Relaxed point defects in Zn2As2Mg4Te3 (P63/mmc)

Each is one defect in a periodic cell, named by the atoms that it adds and removes. Nearby atoms may have rearranged, and its site needn't be the most stable one. Unless it was free, the lattice is the bulk crystal's, which may come from another functional.

One Te vacancy (As28Mg56Te41Zn28), relaxed in r2SCAN+rVV10:
153
Lattice="-10.298 -3.5673 0 8.2384 -7.1347 0 0 0 33.8658" pbc="T T T"
Zn 0.012 -9.489 0.804
Zn -4.087 -2.352 0.802
Zn -2.015 -5.955 0.862
Zn 6.22 -5.955 0.924
Zn -6.188 -5.897 0.892
Zn 2.096 -5.925 0.854
Zn 0.005 -2.254 0.933
As 2.061 -8.322 1.738
As -4.076 -4.743 1.702
As 0.031 -4.693 1.697
As 4.139 -4.722 1.745
As -2.1 -1.183 1.729
As -2.016 -8.319 1.775
As -8.221 -4.674 1.825
Mg 0.03 -7.02 3.151
Mg -6.055 -3.577 3.215
Mg -4.094 -7.089 3.291
Mg 4.168 -7.116 3.286
Mg 2.057 -3.603 3.292
Mg -2.033 -3.518 3.272
Mg -1.259 -10.154 3.859
Te -2.009 -5.974 5.017
Te 2.037 -6.033 5.015
Te -6.216 -5.935 5.018
Te 6.247 -5.939 5.01
Te -4.135 -2.405 5.039
Te 0.031 -2.306 5.004
Mg -0.066 -7.956 6.22
Mg -4.13 -7.156 6.732
Mg 4.132 -7.133 6.738
Mg 1.964 -3.642 6.747
Mg -6.116 -3.667 6.786
Mg -1.994 -3.622 6.762
Mg -0.093 -0.07 6.844
Te 1.993 -8.373 8.34
Te -2.047 -8.359 8.407
Te -8.251 -4.765 8.425
Te -4.098 -4.803 8.483
Te -0.011 -4.786 8.505
Te 4.09 -4.772 8.455
Te -2.111 -1.23 8.494
Mg -0.009 -7.158 10.099
Mg -4.152 -7.16 10.19
Mg 4.088 -7.135 10.185
Mg -6.191 -3.567 10.167
Mg -2.015 -3.602 10.209
Mg 1.995 -3.582 10.182
Mg -0.014 -0.006 10.194
Te -0.01 -9.515 11.889
Te -6.208 -5.954 11.892
Te -2.072 -5.978 11.905
Te 2.038 -5.973 11.893
Te 6.164 -5.953 11.902
Te -4.139 -2.389 11.885
Te -0.01 -2.362 11.946
Mg -4.14 -7.135 13.636
Mg -0.016 -7.148 13.624
Mg 4.097 -7.149 13.636
Mg -6.197 -3.575 13.628
Mg -2.08 -3.584 13.638
Mg 2.052 -3.578 13.638
Mg -2.065 -10.693 13.651
As -2.073 -8.329 15.208
As 2.044 -8.331 15.205
As -8.248 -4.758 15.211
As -4.133 -4.759 15.201
As -0.011 -4.763 15.199
As 4.106 -4.762 15.201
As -2.077 -1.195 15.203
Zn -0.013 -9.516 16.092
Zn -6.191 -5.951 16.086
Zn 2.046 -5.953 16.082
Zn 6.164 -5.952 16.084
Zn -2.072 -5.949 16.081
Zn -4.136 -2.382 16.088
Zn -0.013 -2.383 16.078
Zn -2.07 -8.326 17.772
Zn 2.049 -8.325 17.77
Zn -8.247 -4.755 17.773
Zn -4.129 -4.756 17.768
Zn -0.009 -4.757 17.764
Zn 4.108 -4.757 17.767
Zn -2.073 -1.19 17.766
As -2.069 -5.946 18.646
As 2.049 -5.946 18.648
As 6.166 -5.947 18.649
As -0.012 -2.378 18.645
As -0.01 -9.512 18.657
As -6.187 -5.947 18.65
As -4.131 -2.38 18.653
Mg -4.129 -7.133 20.216
Mg -0.009 -7.132 20.217
Mg 4.111 -7.132 20.217
Mg 8.228 -7.134 20.216
Mg -6.186 -3.565 20.219
Mg -2.066 -3.565 20.215
Mg 2.05 -3.566 20.215
Te -8.246 -4.754 21.95
Te -2.069 -8.32 21.951
Te 2.053 -8.319 21.954
Te -4.125 -4.753 21.952
Te -0.007 -4.753 21.95
Te 4.111 -4.753 21.951
Te -2.067 -1.186 21.952
Mg -4.125 -7.13 23.677
Mg -0.007 -7.129 23.676
Mg 4.112 -7.128 23.677
Mg 8.233 -7.13 23.676
Mg -6.184 -3.562 23.676
Mg -2.065 -3.561 23.677
Mg 2.054 -3.561 23.677
Te -0.006 -9.506 25.401
Te -6.182 -5.939 25.405
Te -2.062 -5.938 25.407
Te 2.053 -5.933 25.408
Te 6.172 -5.939 25.406
Te -4.123 -2.37 25.407
Te -0.005 -2.372 25.407
Mg -2.064 -10.691 27.132
Mg -4.121 -7.13 27.136
Mg -0.006 -7.125 27.133
Mg 4.112 -7.12 27.134
Mg -6.18 -3.559 27.13
Mg -2.064 -3.559 27.134
Mg 2.059 -3.556 27.136
Te 2.053 -8.307 28.844
Te -2.062 -8.316 28.859
Te -4.116 -4.758 28.859
Te -8.243 -4.745 28.853
Te 0 -4.734 28.874
Te 4.118 -4.74 28.873
Te -2.063 -1.176 28.861
Mg -4.112 -7.138 30.606
Mg 0.001 -7.111 30.587
Mg 4.114 -7.117 30.591
Mg 8.225 -7.133 30.598
Mg -6.178 -3.565 30.572
Mg -2.062 -3.548 30.595
Mg 2.057 -3.534 30.61
As 0.002 -9.495 32.123
As -4.15 -2.378 32.102
As -6.198 -5.922 32.183
As -2.05 -5.938 32.171
As 2.075 -5.935 32.166
As 6.189 -5.929 32.198
As 0.01 -2.33 32.208
Zn -2.041 -8.324 33.039
Zn 2.056 -8.317 33.029
Zn -4.121 -4.744 33.017
Zn 0.016 -4.716 33.017
Zn -2.103 -1.191 33.044
Zn -8.229 -4.706 33.075
Zn 4.138 -4.733 33.055
